Relaxed surfaces of CaIrO3 (Pnma)

Miller indices refer to the conventional cell with roughly a = 5.6 Å, b = 7.6 Å, c = 5.3 Å. A slab's termination, or an adsorbate's site, needn't be the most stable one. Unless it was free, the lattice is the bulk crystal's, which may come from another functional.

A (201) slab (20 Ca, 20 Ir and 60 O atoms, net moment 17.2 μB), relaxed in r2SCAN with the first 35 atoms held:
100
Lattice="7.657 0 0 0 11.9964 0 0 0 27.2442" pbc="T T F"
O 4.236 0.063 11.513
O 7.25 0.063 11.513
Ca 1.914 7.952 11.681
O 5.743 2.43 11.778
O 4.236 6.622 11.811
O 7.25 6.622 11.811
Ca 5.743 4.637 12.275
O 5.743 9.755 12.483
Ir 0 10.368 12.549
Ir 3.829 10.368 12.549
O 1.914 10.982 12.616
Ca 1.914 4.103 12.824
O 0.407 2.118 13.288
O 3.421 2.118 13.288
O 1.914 6.31 13.321
Ca 5.743 0.788 13.418
O 0.407 8.678 13.586
O 3.421 8.678 13.586
Ir 0 6.708 13.793
Ir 3.829 6.708 13.793
O 4.236 4.739 13.999
O 7.25 4.739 13.999
Ca 1.914 0.632 14.167
O 5.743 7.107 14.264
O 4.236 11.299 14.298
O 7.25 11.299 14.298
Ca 5.743 9.313 14.761
O 5.743 2.435 14.969
Ir 0 3.048 15.036
Ir 3.829 3.048 15.036
O 1.914 3.662 15.102
Ca 1.914 8.779 15.31
O 0.407 6.794 15.774
O 3.421 6.794 15.774
O 1.914 10.986 15.808
O 1.914 8.387 7.528
O 0.146 10.53 7.528
O 3.682 10.53 7.528
Ca 1.914 6.16 7.751
O 5.743 0.231 8.098
Ir 0.005 8.829 8.078
Ir 3.823 8.829 8.078
Ir 3.838 0.308 8.196
Ir 7.647 0.308 8.196
O 1.914 0.53 8.227
O 0.316 4.604 8.325
O 3.513 4.604 8.325
Ca 5.743 3.415 8.498
O 5.743 9.222 8.704
O 4.024 7.219 8.934
O 7.462 7.219 8.934
Ca 1.914 3.037 9.053
O 4.082 1.934 9.268
O 7.404 1.934 9.268
O 5.743 5.007 9.993
Ir 0.019 5.596 10.035
Ir 3.81 5.596 10.035
O 1.914 6.219 10.082
Ca 5.743 11.002 10.167
Ca 1.914 11.235 10.342
Ca 5.743 8.01 10.796
O 1.914 1.559 10.857
O 0.288 9.521 10.855
O 3.54 9.521 10.855
O 0.399 3.988 11.121
O 3.43 3.988 11.121
Ir 0.008 2.015 11.297
Ir 3.821 2.015 11.297
Ca 5.743 5.535 15.942
O 0.483 1.415 16.097
O 3.345 1.415 16.097
Ir 0.007 11.462 16.281
Ir 3.822 11.462 16.281
O 4.272 9.47 16.516
O 7.213 9.47 16.516
O 4.226 3.957 16.622
O 7.26 3.957 16.622
Ca 1.914 5.282 16.732
O 5.743 11.949 16.753
Ca 5.743 2.195 17.441
O 5.743 7.185 17.52
Ir 0.001 7.796 17.541
Ir 3.827 7.796 17.541
O 1.914 8.401 17.557
Ca 1.914 1.616 18.019
O 0.415 11.62 18.159
O 3.414 11.62 18.159
Ca 5.743 10.253 18.356
O 0.32 6.169 18.604
O 3.509 6.169 18.604
O 1.914 3.969 18.712
Ca 1.914 10.042 18.966
O 4.108 2.636 19.147
O 7.377 2.636 19.147
Ir 3.835 4.412 19.191
Ir 7.65 4.412 19.191
O 4.155 8.785 19.245
O 7.331 8.785 19.245
O 5.743 4.852 19.554
Ca 5.743 7.179 19.763

A (121) slab (16 Ca, 16 Ir and 48 O atoms, net moment 19.5 μB), relaxed in r2SCAN:
80
Lattice="7.731 0 0 -0.4748 10.8708 0 0 0 25.5235" pbc="T T F"
O 7.247 9.526 7.503
O 3.929 1.698 7.558
O 0.031 3.743 7.628
O 4.198 7.074 7.859
O 2.067 5.401 8.194
Ca 2.081 2.888 8.252
Ca 5.837 2.823 8.463
Ir 0.308 0.09 8.568
O 1.787 10.488 8.578
Ir 4.123 0.239 8.725
Ir 0.2 5.276 8.725
Ca 2.141 8.158 8.7
O 6.116 0.6 8.818
Ca 5.941 8.201 8.846
Ir 3.977 5.551 8.902
O 5.88 5.178 8.993
O 0.208 7.154 9.576
O 4.075 9.256 9.708
O 0.814 1.632 9.756
O 3.638 3.757 9.779
O 3.05 6.668 10.25
O 7.168 9.666 10.429
O 0.505 4.499 10.509
O 3.914 0.84 10.589
O 6.053 2.723 10.779
Ca 6.006 0.164 11.207
Ca 1.871 0.104 11.278
O 5.759 7.467 11.273
Ir 4.123 2.649 11.398
Ir 0.263 2.712 11.398
Ir -0.026 8.066 11.384
Ir 3.827 8.116 11.366
O 1.889 8.748 11.391
Ca 6.251 5.256 11.489
Ca 2.268 5.142 11.757
O 2.192 2.631 11.997
O 4.358 4.423 12.346
O 7.685 0.993 12.45
O 0.549 6.474 12.524
O 4.46 9.597 12.562
O 7.374 3.844 12.961
O 3.554 6.967 12.999
O 4.624 1.578 13.073
O -0.255 9.018 13.177
O 1.911 10.81 13.527
Ca 1.834 8.3 13.766
Ca 5.583 8.185 14.035
O 2.214 4.693 14.132
Ir 4.129 5.376 14.14
Ir 3.84 10.73 14.126
Ir -0.02 10.792 14.126
Ca 2.707 2.467 14.245
Ir 0.276 5.325 14.157
Ca 6.303 2.407 14.316
O 6.075 5.974 14.251
O 5.781 10.719 14.744
O 0.663 1.731 14.935
O 3.598 8.943 15.014
O 4.666 3.775 15.094
O 1.053 6.774 15.274
O 0.465 9.685 15.745
O 3.764 0.938 15.767
O 0.028 4.185 15.815
O 3.895 6.287 15.948
O 5.954 8.263 16.531
Ir 0.126 7.89 16.622
O 6.193 1.971 16.705
Ca 5.893 5.241 16.677
Ir 0.454 2.331 16.798
Ca 1.962 5.284 16.823
Ir 3.903 8.165 16.798
O 2.316 2.953 16.946
Ir 4.27 2.481 16.956
Ca 5.997 10.619 17.061
O 2.036 8.041 17.33
Ca 2.022 10.554 17.272
O -0.095 6.367 17.665
O 4.072 9.699 17.895
O 0.649 0.873 17.965
O 4.587 3.915 18.021

A (102) slab (20 Ca, 20 Ir and 60 O atoms, net moment 23.1 μB), relaxed in r2SCAN:
100
Lattice="7.657 0 0 0 12.447 0 0 0 27.1213" pbc="T T F"
O 5.187 1.545 6.921
Ca 5.751 9.202 7.745
Ir 4.126 2.475 7.973
O 7.407 10.719 8.259
O 3.47 4.137 8.421
O 5.759 5.792 8.378
O 4.223 10.811 8.354
O 0.248 4.28 8.561
Ir 0.036 6.107 8.596
Ca 6.019 12.445 8.553
Ir 3.805 6.062 8.838
O 4.251 7.99 8.923
O 7.242 7.996 8.931
Ca 1.894 11.825 8.901
O 1.877 6.471 8.96
O 3.331 1.297 9.201
O 0.357 1.125 9.285
O 1.935 9.545 9.444
Ca 1.636 3.053 9.868
Ca 5.899 3.935 9.891
Ir 0.054 9.672 9.946
Ir 3.804 9.683 9.935
O 5.753 9.726 10.468
O 5.762 0.423 10.721
O 4.347 5.614 10.747
Ca 5.77 7.422 10.884
O 7.206 5.65 11.028
O 0.432 11.332 11.026
O 3.384 11.373 10.955
Ir 3.825 0.903 11.13
Ir 0.041 0.839 11.192
O 4.279 2.863 11.278
Ca 1.858 6.791 11.343
O 7.261 2.831 11.371
O 1.917 1.399 11.556
O 0.373 8.499 11.633
O 3.452 8.461 11.579
O 1.909 4.477 11.697
Ir 3.82 4.504 12.325
Ca 5.776 11.126 12.262
Ca 1.944 10.341 12.411
Ir 0.006 4.517 12.451
O 4.23 0.529 13.057
O 5.733 4.507 13.055
O 5.739 7.716 13.136
O 7.262 0.527 13.157
Ca 5.736 2.242 13.304
O 3.382 6.203 13.344
O 0.426 6.214 13.473
Ir 3.82 8.168 13.532
Ir 7.648 8.196 13.589
O 4.255 10.15 13.648
Ca 1.907 1.675 13.817
O 7.211 10.161 13.777
O 3.434 3.39 13.964
O 1.911 8.648 13.986
O 0.401 3.388 14.064
O 1.905 11.857 14.066
Ca 5.772 6.023 14.711
Ir 3.834 11.847 14.67
Ir 7.648 11.86 14.796
Ca 1.947 5.238 14.86
O 5.737 11.887 15.424
O 4.202 7.865 15.488
O 7.28 7.903 15.542
O 5.746 2.518 15.565
O 0.45 1.054 15.843
O 3.433 1.086 15.751
Ca 5.686 9.573 15.778
Ir 3.87 3.078 15.929
Ir 7.654 3.014 15.991
O 4.26 5.032 16.096
O 3.378 10.714 16.093
O 7.213 4.991 16.166
Ca 1.941 8.942 16.237
O 1.933 3.494 16.4
O 0.518 10.75 16.374
O 1.925 6.638 16.653
Ir 3.882 6.692 17.176
Ir 7.633 6.681 17.187
Ca 2.071 12.429 17.23
Ca 5.465 0.865 17.254
O 5.763 6.819 17.677
O 4.185 2.792 17.836
O 7.16 2.62 17.92
Ca 5.722 4.539 18.22
O 0.423 8.374 18.198
O 3.414 8.368 18.19
O 5.706 9.893 18.161
Ir 7.634 10.302 18.283
Ir 3.864 10.257 18.525
Ca 2.19 3.92 18.568
O 4.077 12.084 18.56
O 1.931 10.572 18.743
O 7.299 12.227 18.7
O 0.394 5.553 18.767
O 3.579 5.645 18.862
Ir 0.297 1.442 19.149
Ca 1.922 7.162 19.377
O 1.359 2.372 20.2

A (010) slab (8 Ca, 8 Ir and 24 O atoms, net moment 5.7 μB), relaxed in r2SCAN with the first 14 atoms held:
40
Lattice="5.2961 0 0 0 5.632 0 0 0 28.8272" pbc="T T F"
O 1.006 1.709 12.845
O 1.642 4.525 12.845
Ir 0 0 13.253
Ir 2.648 2.816 13.253
O 3.654 1.107 13.66
O 4.29 3.923 13.66
O 0.573 0.229 15.167
Ca 5.189 2.448 15.167
O 2.075 3.045 15.167
Ca 2.755 5.264 15.167
O 3.654 1.107 16.674
O 4.29 3.923 16.674
Ir 0 0 17.081
Ir 2.648 2.816 17.081
O 0.371 0.172 7.458
O 2.277 2.988 7.458
Ca 0.08 2.436 7.681
Ca 2.568 5.252 7.681
O 3.628 1.102 9.012
O 4.316 3.918 9.012
Ir 5.286 0.014 9.408
Ir 2.658 2.83 9.408
O 0.974 1.753 9.768
O 1.674 4.569 9.768
Ca 2.547 0.378 11.347
O 3.206 2.607 11.342
Ca 0.102 3.194 11.347
O 4.738 5.423 11.342
O 1.006 1.709 17.47
O 1.642 4.525 17.47
Ca 2.488 0.347 19.008
O 3.264 2.552 18.957
Ca 0.16 3.163 19.008
O 4.68 5.368 18.957
O 1.258 1.688 20.427
O 1.39 4.504 20.427
Ir 5.158 0.287 20.846
Ir 2.786 3.103 20.846
O 3.966 1.651 21.375
O 3.978 4.467 21.375

A (031) slab (20 Ca, 20 Ir and 60 O atoms, net moment 19.9 μB), relaxed in r2SCAN:
100
Lattice="5.632 0 0 0 17.6371 0 0 0 26.5163" pbc="T T F"
O 4.105 15.557 7.819
O 4.478 6.572 8.028
O 0.861 16.165 7.984
Ir 2.64 16.588 8.077
Ca 2.437 2.76 8.195
O 0.234 2.164 8.314
O 1.968 7.323 8.308
O 2.596 11.057 8.303
Ca 0.339 11.432 8.332
O 1.227 4.672 8.725
Ir 3.017 5.868 8.777
Ir 5.488 14.653 8.788
O 3.014 0.617 8.893
O 1.709 13.623 8.889
O 3.942 4.12 9.136
O 5.444 9.383 9.062
Ca 3.165 9.037 9.177
O 4.522 12.933 9.204
Ca 5.353 0.234 9.328
Ir 0.06 3.414 9.751
Ca 0.301 6.797 9.788
Ir 2.782 12.21 9.796
O 1.763 2.619 10.545
O 1.06 11.432 10.584
Ca 2.474 15.331 10.613
O 2.397 5.973 10.661
O 0.224 14.796 10.748
O 4.595 2.015 10.809
O 3.86 10.79 10.846
Ir 2.864 0.933 10.936
O 1.677 8.695 10.987
Ir 5.584 9.732 10.958
O 1.169 17.413 10.997
O 4.459 8.052 11.148
O 5.49 4.729 11.214
O 4.015 16.919 11.164
O 2.986 13.353 11.426
Ca 3.225 4.036 11.572
Ca 5.236 12.804 11.66
Ir 2.765 7.377 12.028
Ir 0.01 16.189 12.136
Ca 0.399 1.868 12.576
Ca 2.399 10.686 12.621
O 2.615 1.236 12.92
O 1.122 6.706 12.945
O 0.165 10.09 12.965
O 1.732 15.453 12.994
Ir 0.008 5.052 13.142
O 3.907 6.094 13.099
O 1.686 3.885 13.266
O 4.502 14.907 13.251
O 1.091 12.697 13.418
Ir 2.824 13.739 13.374
O 4.548 3.338 13.522
O 2.982 8.702 13.551
O 3.939 12.086 13.571
O 5.431 17.555 13.596
Ca 5.215 8.105 13.895
Ca 3.215 16.923 13.94
Ir 2.826 2.602 14.381
Ir 5.581 11.415 14.488
Ca 2.42 5.987 14.856
Ca 0.409 14.755 14.945
O 0.17 5.439 15.091
O 2.674 14.062 15.303
O 1.199 1.872 15.352
O 1.643 10.739 15.369
O 3.985 1.379 15.52
O 4.493 10.096 15.53
Ir 0.048 0.221 15.58
Ir 2.768 9.06 15.558
O 1.044 8.001 15.67
O 1.779 16.776 15.707
O 3.04 3.995 15.768
Ca 5.29 3.46 15.903
O 3.876 7.359 15.933
O 5.213 12.819 15.855
O 4.579 16.173 15.971
Ir 5.598 6.581 16.72
Ca 3.117 11.994 16.729
Ir 2.876 15.377 16.765
Ca 2.537 0.92 17.189
O 1.706 5.859 17.312
Ca 0.349 9.754 17.34
O 1.126 14.672 17.381
O 2.628 9.409 17.454
O 0.198 0.537 17.624
O 4.525 5.169 17.628
Ir 2.672 4.138 17.728
Ir 0.201 12.923 17.739
O 4.043 14.119 17.792
Ca 3.155 7.36 18.184
O 5.412 7.734 18.213
O 4.784 11.468 18.208
O 3.05 16.627 18.202
Ca 5.253 16.031 18.321
Ir 5.456 2.203 18.439
O 3.677 2.627 18.532
O 1.662 12.219 18.488
O 1.289 3.234 18.698

A (210) slab (16 Ca, 16 Ir and 48 O atoms, net moment 11.9 μB), relaxed in r2SCAN:
80
Lattice="5.2961 0 0 0 16.3169 0 0 0 25.5918" pbc="T T F"
O 4.273 6.468 7.595
O 1.093 13.171 7.691
O 2.998 15.182 7.782
O 1.648 5.558 7.925
Ir 2.787 0.677 8.199
O 4.147 1.891 8.412
Ca 2.449 7.697 8.427
Ca 5.292 15.054 8.432
O 1.229 1.538 8.533
O 3.565 9.939 8.601
Ir 0.001 5.677 8.765
Ir 2.509 13.542 8.844
Ca 2.71 3.794 9.019
Ca 5.255 11.479 9.016
O 1.075 9.402 9.294
O 0.579 3.92 9.729
O 2.02 11.944 9.883
O 4.39 13.629 9.935
Ir 0.012 1.996 10.046
O 3.704 5.495 10.079
Ir 2.652 10.094 10.218
O 0.967 6.448 10.419
O 1.869 14.583 10.431
O 4.945 16.31 10.369
O 3.21 8.164 10.534
O 3.626 2.664 10.989
Ca 0.09 8.456 11.125
O 4.341 10.863 11.108
Ca 2.712 0.264 11.158
Ir 0.137 14.634 11.441
Ir 2.654 6.478 11.48
O 1.1 2.065 11.81
Ca 5.2 4.609 11.765
Ca 2.893 12.777 11.844
O 1.665 10.302 11.929
O 2.082 4.783 12.371
O 0.675 12.956 12.407
O 3.793 14.73 12.612
Ir 2.693 2.908 12.744
O 4.258 6.518 12.67
Ir 0.045 11.082 12.847
O 1.61 7.472 12.922
O 1.145 15.577 12.979
O 3.323 1.034 13.185
O 4.73 9.208 13.221
Ca 0.244 1.213 13.748
O 4.314 3.689 13.663
Ca 2.552 9.382 13.827
O 3.748 11.926 13.781
Ir 0.006 7.512 14.112
Ir 2.785 15.673 14.151
Ca 0.064 13.726 14.434
O 1.693 3.127 14.484
Ca 2.738 5.535 14.467
O 0.978 11.326 14.602
O 0.562 5.826 15.058
O 3.615 7.542 15.172
O 2.296 13.997 15.222
O 4.517 15.724 15.161
Ir 0.004 3.897 15.374
O 1.056 8.495 15.513
Ir 2.66 11.994 15.545
O 1.742 0.361 15.656
O 4.668 2.046 15.709
O 3.227 10.07 15.863
O 3.723 4.588 16.298
Ca 2.607 2.511 16.575
Ca 0.062 10.197 16.573
Ir 5.157 0.449 16.748
Ir 2.649 8.314 16.827
O 0.917 4.051 16.991
O 3.878 12.452 17.059
Ca 5.098 6.293 17.165
O 1.499 12.1 17.18
Ca 2.644 15.253 17.16
Ir 0.139 13.314 17.393
O 4.296 8.432 17.667
O 0.35 15.125 17.81
O 3.741 0.819 17.901
O 1.625 7.523 17.996

A (131) slab (20 Ca, 20 Ir and 60 O atoms, net moment 18.4 μB), relaxed in r2SCAN with the first 42 atoms held:
100
Lattice="7.731 0 0 3.1532 13.8781 0 0 0 26.7906" pbc="T T F"
O 5.559 10.145 11.19
O 7.957 5.76 11.307
O 8.287 2.862 11.417
Ca 9.113 12.495 11.442
Ca 5.101 12.365 11.528
O 6.034 1.147 11.575
O 3.306 5.064 11.767
O 4.184 7.742 11.802
Ir 0.237 1.007 12.156
Ir 4.103 1.007 12.156
O 7.175 8.15 12.51
O 8.053 10.828 12.544
O 2.172 0.866 12.737
Ca 6.258 3.527 12.784
Ca 2.246 3.397 12.87
O 3.072 13.03 12.894
O 3.402 10.132 13.005
O 5.8 5.747 13.122
Ir 3.866 6.337 13.22
Ir 7.731 6.337 13.22
O 1.931 6.927 13.318
O 4.329 2.542 13.435
O 7.812 13.522 13.546
Ca 5.485 9.277 13.57
Ca 9.204 9.147 13.656
O 5.559 11.808 13.703
O 7.409 1.846 13.896
O 8.287 4.524 13.931
Ir 3.628 11.667 14.285
Ir 7.494 11.667 14.285
O 3.547 4.932 14.638
O 4.425 7.61 14.673
Ca 2.63 0.309 14.913
O 9.428 11.527 14.866
Ca 6.349 0.179 14.999
O 7.175 9.812 15.023
O 7.505 6.914 15.134
O 2.172 2.529 15.251
Ir 4.103 3.119 15.349
Ir 7.968 3.119 15.349
O 6.034 3.709 15.447
O 3.854 13.202 15.564
O 3.021 11.602 7.619
O 3.788 0.801 8.18
O 7.646 2.865 8.664
Ca 9.537 10.049 8.785
Ca 5.563 10.068 8.819
O 5.355 12.371 8.86
Ir 3.392 12.859 8.891
Ir 7.223 13.044 9.032
Ca 1.968 1.868 9.194
O 9.209 13.425 9.18
O 4.325 5.901 9.261
O 3.689 8.842 9.275
Ca 5.725 1.785 9.37
O 2.019 4.418 9.462
O 7.096 8.458 9.508
O 7.698 11.043 9.622
Ir 7.855 4.171 10.008
Ir 3.96 4.288 10.06
O 0.772 0.241 10.348
O 5.894 3.989 10.526
Ca 2.287 6.763 10.475
O 3.008 11.269 10.45
Ca 5.973 6.825 10.641
O 3.621 2.361 10.729
O 9.404 8.917 10.988
O 7.048 13.288 10.985
Ir 3.599 9.53 11.116
Ir 7.496 9.576 11.074
Ca 1.9 6.217 15.641
Ca 5.631 5.932 15.678
O 4.167 10.345 15.711
O 4.637 1.287 15.936
O 9.668 8.6 15.924
O 6.974 12.527 16.055
Ir 7.675 8.563 16.501
Ir 3.888 8.588 16.578
O 8.654 4.393 16.666
O 7.692 1.718 16.807
O 5.763 8.674 17.139
Ca 9.837 10.998 17.083
O 3.83 3.623 17.324
Ca 5.846 10.996 17.29
O 9.41 13.247 17.292
Ir 4.366 0.058 17.509
Ir 3.655 13.683 17.468
O 2.381 0.484 17.623
O 8.047 7.082 17.642
O 7.915 10.025 17.666
O 3.655 7.227 17.825
Ca 5.935 2.787 17.892
O 5.822 5.261 17.864
Ca 1.831 2.701 18.018
Ir 3.8 5.41 18.073
Ir 7.856 5.303 18.246
O 3.975 12.031 18.263
O 2.044 5.2 18.809
O 4.763 1.043 18.968
O 7.665 3.644 19.064

A (211) slab (20 Ca, 20 Ir and 60 O atoms, net moment 18.5 μB), relaxed in r2SCAN with the first 40 atoms held:
100
Lattice="9.3102 0 0 3.2848 10.3735 0 0 0 27.7265" pbc="T T F"
Ca 1.771 4.998 11.646
O 7.703 7.604 11.734
O 1.043 2.857 12.018
O 6.039 5.393 12.066
O 3.047 7.277 12.24
Ca 3.414 9.786 12.264
O 5.698 2.53 12.524
O 7.682 10.33 12.451
Ir 6.297 0.6 12.594
Ir 7.94 5.787 12.594
O 8.198 1.243 12.737
O 10.181 9.044 12.665
Ca 3.156 1.788 12.924
O 3.522 4.296 12.949
O 9.84 6.181 13.122
O 5.526 8.717 13.17
O 8.177 3.969 13.454
Ca 4.798 6.576 13.542
Ir 9.446 2.429 13.777
Ir 11.089 7.616 13.777
Ca 8.069 8.656 14.011
O 1.405 0.889 14.099
O 7.341 6.515 14.383
O 3.027 9.05 14.431
O 6.06 0.562 14.605
Ca 6.426 3.07 14.629
O 1.384 3.615 14.816
O 2.686 6.188 14.888
O 3.884 2.328 15.029
Ir 3.285 4.258 14.959
Ir 4.927 9.445 14.959
O 5.185 4.901 15.102
Ca 9.453 5.446 15.289
O 9.819 7.954 15.313
O 8.539 2.001 15.535
O 6.827 9.839 15.487
O 5.164 7.627 15.819
Ca 11.096 10.233 15.907
Ir 4.791 0.9 16.141
Ir 6.433 6.087 16.141
O 8.992 0.098 7.604
Ca 9.594 2.361 7.663
O 4.499 3.021 7.651
O 5.722 5.372 7.79
Ir 6.265 3.606 8.02
O 6.823 1.716 8.098
O 8.261 4.192 8.064
Ca 3.432 4.94 8.188
O 3.538 7.312 8.406
O 2.18 1.334 8.498
O 8.396 6.935 8.736
Ca 4.761 9.517 8.755
Ir 7.821 0.358 9.038
Ca 4.531 1.225 9.085
Ir 9.357 5.422 9.089
O 1.45 3.908 9.178
O 7.218 9.473 9.699
O 9.094 1.82 9.801
Ca 6.434 6.223 9.835
O 6.21 3.796 9.967
O 10.651 6.685 10.113
O 12.014 9.298 10.141
Ir 1.674 2.091 10.239
Ir 3.22 7.325 10.24
O 3.847 5.379 10.321
O 5.145 7.957 10.42
Ca 9.351 8.545 10.436
O 6.474 0.61 10.565
O 3.566 2.531 10.704
O 8.723 4.972 10.93
O 1.878 0.32 11.157
Ca 7.807 2.916 11.273
Ir 4.803 3.956 11.414
Ir 6.42 9.15 11.425
O 7.67 4.541 16.394
Ca 1.709 1.957 16.472
Ca 3.137 7.487 16.567
O 4.308 10.051 16.683
O 6.059 2.343 16.784
O 2.98 4.013 16.951
O 8.945 9.843 17.115
O 7.528 7.334 17.263
Ir 7.915 2.862 17.393
O 3.616 1.244 17.659
O 9.737 3.596 17.739
Ir 9.327 8.003 17.661
Ca 6.345 9.305 17.741
O 11.131 8.762 17.838
O 5.426 5.724 17.94
Ir 1.629 5.035 17.985
Ca 4.798 3.437 18.206
O 8.201 1.175 18.343
O 2.92 6.215 18.55
O 9.585 6.335 18.639
O 7.053 3.627 18.939
Ca 7.425 5.827 19.086
Ir 4.502 7.081 19.11
Ir 11.903 9.953 19.116
O 6.112 7.765 19.61
O 3.483 8.576 19.884

A (221) slab (20 Ca, 20 Ir and 60 O atoms, net moment 20.4 μB), relaxed in r2SCAN with the first 38 atoms held:
100
Lattice="9.5053 0 0 3.3371 11.523 0 0 0 26.1185" pbc="T T F"
Ca 3.175 2.654 11.052
Ir 10.921 5.516 11.366
Ir 7.837 11.278 11.366
Ca 9.161 8.379 11.68
O 4.49 8.851 11.761
O 11.248 9.321 11.763
O 9.58 4.144 12.014
O 5.484 3.37 12.207
Ca 4.844 11.046 12.179
Ir 9.252 2.189 12.409
O 2.822 4.47 12.353
O 5.184 6.185 12.36
Ir 6.168 7.95 12.409
O 7.152 9.716 12.458
O 9.515 11.431 12.465
O 3.516 1.008 12.61
Ca 7.492 4.855 12.639
O 8.925 0.233 12.804
O 10.593 6.579 13.054
O 7.846 7.05 13.056
Ca 3.175 7.522 13.137
Ir 4.5 4.623 13.451
Ir 10.921 10.384 13.451
Ca 5.824 1.724 13.766
O 1.153 2.196 13.847
O 7.911 2.667 13.849
O 9.58 9.013 14.099
Ca 1.507 4.391 14.264
O 5.484 8.238 14.292
O 2.822 9.338 14.438
O 5.184 11.053 14.445
Ir 2.831 1.296 14.494
O 3.815 3.061 14.543
O 6.178 4.776 14.55
Ir 9.252 7.057 14.494
O 3.516 5.876 14.696
Ca 7.492 9.723 14.724
O 8.925 5.102 14.889
O 2.566 5.238 7.085
O 7.871 10.545 7.385
Ca 12.341 10.771 7.7
O 5.098 11.104 7.782
Ca 4.987 1.21 8.02
O 8.737 5.364 8.107
O 10.258 11.479 8.166
O 9.507 1.459 8.317
O 8.461 8.008 8.255
Ir 9.293 9.812 8.325
Ir 2.892 4.079 8.357
Ca 10.664 6.784 8.393
O 6.611 2.854 8.539
O 2.851 2.066 8.75
Ca 6.306 9.356 8.723
O 11.174 8.966 8.795
O 4.296 8.309 8.93
Ir 1.466 0.698 9.259
Ca 8.916 3.382 9.258
Ir 7.769 6.441 9.252
O 4.406 4.09 9.689
O 1.599 4.296 9.793
O 3.419 10.848 9.952
Ca 4.883 6.291 10.1
O 8.931 10.04 10.227
O 6.217 11.102 10.232
O 5.174 1.311 10.26
Ir 6.079 3.14 10.295
Ir 3.069 8.847 10.294
O 7.051 4.922 10.354
O 9.639 6.607 10.409
Ca 7.48 0.086 10.525
O 6.836 7.692 10.482
O 2.739 6.848 10.588
O 1.089 1.666 10.971
O 7.796 2.265 10.975
O 10.608 11.34 15.054
O 4.464 0.428 15.235
Ca 9.231 0.928 15.244
Ir 7.62 3.751 15.57
Ir 4.491 9.56 15.561
O 10.66 7.037 15.919
Ca 5.771 6.685 15.967
O 7.886 7.576 16.018
O 6.422 2.241 16.166
O 2.226 1.736 16.345
Ca 11.04 9.376 16.409
Ca 4.768 3.73 16.593
O 3.781 8.017 16.557
O 3.469 10.699 16.631
O 6.104 9.526 16.662
O 8.953 2.855 16.752
Ir 2.743 6.348 16.811
Ir 5.37 0.797 16.909
Ir 1.249 3.166 16.943
O 7.091 4.904 17.031
Ca 9.012 6.137 17.377
Ir 7.859 9.181 17.356
O 1.662 4.873 17.581
O 4.265 5.629 17.558
O 9.449 8.53 17.964
O 8.01 11.001 17.969

A (031) slab (20 Ca, 20 Ir and 60 O atoms, net moment 19.8 μB), relaxed in r2SCAN with the first 34 atoms held:
100
Lattice="5.632 0 0 0 17.6371 0 0 0 25.9879" pbc="T T F"
Ca 5.264 0.011 11.052
Ca 3.184 8.83 11.052
Ir 0 3.324 11.58
Ir 2.816 12.143 11.58
Ca 0.368 6.637 12.109
Ca 2.448 15.456 12.109
O 1.709 2.595 12.384
O 2.587 6.025 12.404
O 1.107 11.413 12.384
O 0.229 14.843 12.404
Ir 2.816 0.939 12.73
O 4.525 2.022 12.66
Ir 0 9.757 12.73
O 3.923 10.84 12.66
O 1.709 8.674 12.8
O 1.107 17.493 12.8
O 5.403 4.672 13.056
O 4.525 8.101 13.076
O 3.045 13.49 13.056
O 3.923 16.92 13.076
Ca 3.184 4.059 13.351
Ca 5.264 12.878 13.351
Ir 2.816 7.372 13.879
Ir 0 16.19 13.879
Ca 0.368 1.866 14.408
Ca 2.448 10.685 14.408
O 2.587 1.254 14.703
O 1.107 6.642 14.683
O 0.229 10.072 14.703
O 1.709 15.461 14.683
Ir 0 4.986 15.029
O 3.923 6.07 14.959
Ir 2.816 13.805 15.029
O 4.525 14.888 14.959
O 1.01 3.203 7.801
O 0.15 6.899 7.842
Ca 2.399 7.408 7.759
O 1.806 12.022 7.801
O 2.666 15.718 7.842
Ca 0.417 16.227 7.759
O 4.075 2.75 7.889
O 4.373 11.569 7.889
O 1.642 0.576 8.293
Ir 5.567 1.784 8.289
O 1.174 9.395 8.293
Ir 2.881 10.602 8.289
O 4.54 0.06 8.598
Ca 5.225 4.845 8.645
O 2.978 5.407 8.567
O 3.908 8.879 8.598
Ca 3.223 13.663 8.645
O 5.47 14.226 8.567
Ir 5.616 8.135 9.268
Ir 2.832 16.953 9.268
Ca 2.511 2.659 9.52
Ca 0.305 11.478 9.52
O 1.711 7.389 10.076
O 1.105 16.207 10.076
O 0.352 1.929 10.194
O 2.464 10.748 10.194
Ir 2.811 5.702 10.433
O 4.514 6.806 10.383
Ir 0.005 14.521 10.433
O 3.934 15.625 10.383
O 1.084 4.641 10.489
O 1.732 13.459 10.489
O 3.934 4.034 10.72
O 4.514 12.852 10.72
O 3.006 0.639 10.769
O 5.442 9.457 10.769
O 1.751 3.897 15.173
O 1.065 12.715 15.173
O 3.057 8.719 15.316
O 5.391 17.538 15.316
O 4.543 3.282 15.454
Ca 5.253 8.153 15.48
O 3.905 12.101 15.454
Ca 3.195 16.971 15.48
Ir 2.837 2.503 16.242
Ir 5.611 11.322 16.242
Ca 2.498 5.636 16.65
Ca 0.318 14.455 16.65
O 1.126 1.761 16.882
O 1.69 10.58 16.882
O 0.17 5.279 17.076
O 2.646 14.098 17.076
O 3.966 1.143 17.207
O 4.482 9.961 17.207
Ir 0.184 0.026 17.276
Ir 2.632 8.844 17.276
O 3.035 3.726 17.706
O 5.413 12.545 17.706
Ca 5.225 3.133 17.75
Ca 3.223 11.952 17.75
Ir 5.427 6.908 17.969
O 3.639 7.307 18.044
Ir 3.022 15.727 17.969
O 4.809 16.126 18.044
O 1.265 7.933 18.247
O 1.551 16.751 18.247
